Relaxed structures: Fm-3m RbH(110) on F-43m InP(110)

1 cell of RbH(110) on 1 of InP(110), with [1-10] along [1-10]; the film is strained by −1.2% and −1.2% in the plane and +0.7% along its normal. The learned potential PET-MAD placed the film on the substrate, for up to three pairs of terminations. DFT then relaxed up to 6 Å on each side of the interface, with the rest of the substrate held and the rest of the film rigid, and the same atoms of each slab alone.

The interface (9 H, 11 In, 11 P and 9 Rb atoms), relaxed in r2SCAN+rVV10:
40
Lattice="4.162 0 0 0 5.886 0 0 0 53.76" pbc="T T F"
P 2.079 4.235 7.092
In 4.16 5.468 7.753
In 2.084 2.93 9.313
P 0.002 1.466 9.412
P 2.082 4.383 11.446
In 0.002 5.865 11.506
P 0 1.472 13.553
In 2.081 2.943 13.553
In 0 0 15.633
P 2.081 4.415 15.633
P 0 1.472 17.715
In 2.081 2.943 17.715
In 0 0 19.796
P 2.081 4.415 19.796
P 0 1.472 21.877
In 2.081 2.943 21.877
P 2.079 4.418 23.948
In 4.16 0.001 23.956
P 4.158 1.49 26.039
In 2.077 2.963 26.037
In 4.156 5.728 27.95
P 2.075 4.303 28.166
H 4.155 0.434 29.738
Rb 4.156 2.947 30.218
Rb 2.072 5.784 31.701
H 2.074 2.836 32.158
H 4.153 5.754 33.895
Rb 4.155 2.809 34.092
H 2.073 2.806 36.123
Rb 2.073 5.749 36.123
Rb 4.154 2.806 38.244
H 4.154 5.749 38.244
H 2.073 2.806 40.366
Rb 2.073 5.749 40.366
H 4.154 5.745 42.424
Rb 4.137 2.805 42.495
Rb 2.082 5.755 44.588
H 2.064 2.805 44.701
H 4.156 5.747 46.531
Rb 4.152 2.805 46.701

The strained slab of Fm-3m RbH(110) alone (9 H and 9 Rb atoms), relaxed in r2SCAN+rVV10:
18
Lattice="4.162 0 0 0 5.886 0 0 0 30.24" pbc="T T F"
Rb 4.146 2.809 6.685
H 4.149 5.75 6.842
H 2.067 2.804 8.668
Rb 2.072 5.75 8.781
Rb 4.153 2.805 10.866
H 4.153 5.743 10.937
H 2.071 2.81 12.976
Rb 2.071 5.753 12.976
Rb 4.152 2.81 15.098
H 4.152 5.753 15.098
H 2.071 2.81 17.22
Rb 2.071 5.753 17.22
Rb 4.135 2.809 19.348
H 4.152 5.749 19.278
Rb 2.08 5.759 21.441
H 2.062 2.808 21.555
H 4.154 5.751 23.384
Rb 4.15 2.809 23.555
